Relaxed surfaces of Ni2Ta (I4/mmm)

Miller indices refer to the conventional cell with roughly a = 3.1 Å, c = 7.9 Å. A slab's termination, or an adsorbate's site, needn't be the most stable one. Unless it was free, the lattice is the bulk crystal's, which may come from another functional.

A (110) slab (14 Ni and 7 Ta atoms), relaxed in PBEsol:
21
Lattice="4.434 0 0 -2.217 3.8972 0 0 0 28.2019" pbc="T T F"
Ta 0 0 7.46
Ni 2.217 1.284 7.556
Ni 0 2.614 7.556
Ni 0 1.271 9.648
Ni 2.217 2.627 9.648
Ta 2.217 0 9.663
Ta 0 0 11.891
Ni 2.217 1.302 11.881
Ni 0 2.595 11.881
Ta 2.217 0 14.101
Ni 0 1.301 14.101
Ni 2.217 2.596 14.101
Ta 0 0 16.311
Ni 2.217 1.302 16.321
Ni 0 2.595 16.321
Ta 2.217 0 18.539
Ni 0 1.271 18.553
Ni 2.217 2.627 18.553
Ni 2.217 1.284 20.646
Ni 0 2.614 20.646
Ta 0 0 20.742

A (001) slab (8 Ni and 4 Ta atoms), relaxed in PBEsol:
12
Lattice="3.1353 0 0 0 3.1353 0 0 0 29.1887" pbc="T T F"
Ni 0 0 7.515
Ta 1.568 1.568 8.747
Ni 0 0 10.068
Ni 1.568 1.568 11.333
Ta 0 0 12.65
Ni 1.568 1.568 13.943
Ni 0 0 15.246
Ta 1.568 1.568 16.539
Ni 0 0 17.856
Ni 1.568 1.568 19.12
Ta 0 0 20.441
Ni 1.568 1.568 21.674

A (112) slab (16 Ni and 8 Ta atoms), relaxed in PBEsol:
24
Lattice="4.434 0 0 0 4.4836 0 0 0 29.6732" pbc="T T F"
Ni 0 2.176 7.719
Ta 2.217 3.465 8.103
Ni 0 4.463 8.838
Ni 2.217 1.254 9.212
Ta 0 2.287 10.06
Ni 2.217 3.519 10.515
Ni 0 0.031 11.405
Ta 2.217 1.231 11.908
Ni 0 2.283 12.68
Ni 2.217 3.508 13.121
Ta 0 0.078 13.919
Ni 2.217 1.282 14.424
Ni 0 2.303 15.25
Ta 2.217 3.507 15.754
Ni 0 0.077 16.552
Ni 2.217 1.302 16.993
Ta 0 2.354 17.765
Ni 2.217 3.554 18.268
Ni 0 0.066 19.158
Ta 2.217 1.298 19.613
Ni 0 2.331 20.462
Ni 2.217 3.606 20.835
Ta 0 0.12 21.57
Ni 2.217 1.409 21.954

A (103) slab (16 Ni and 8 Ta atoms), relaxed in PBEsol:
24
Lattice="3.1353 0 0 -1.5676 6.1078 0 0 0 28.9044" pbc="T T F"
Ta 1.568 1.285 7.511
Ni 0 3.228 7.527
Ni 1.568 5.293 7.509
Ni 0 0.927 9.442
Ta 0 4.973 9.444
Ni 1.568 2.908 9.46
Ni 1.568 0.526 11.44
Ni 1.568 4.594 11.442
Ta 0 2.56 11.464
Ta 0 0.142 13.451
Ni 1.568 2.176 13.456
Ni 0 4.212 13.452
Ni 0 1.808 15.448
Ta 1.568 3.842 15.453
Ni 0 5.879 15.452
Ta 1.568 1.424 17.441
Ni 0 3.458 17.464
Ni 1.568 5.497 17.463
Ni 0 1.076 19.444
Ni 1.568 3.057 19.463
Ta 0 5.119 19.46
Ni 1.568 0.756 21.378
Ta 0 2.698 21.393
Ni 1.568 4.798 21.395
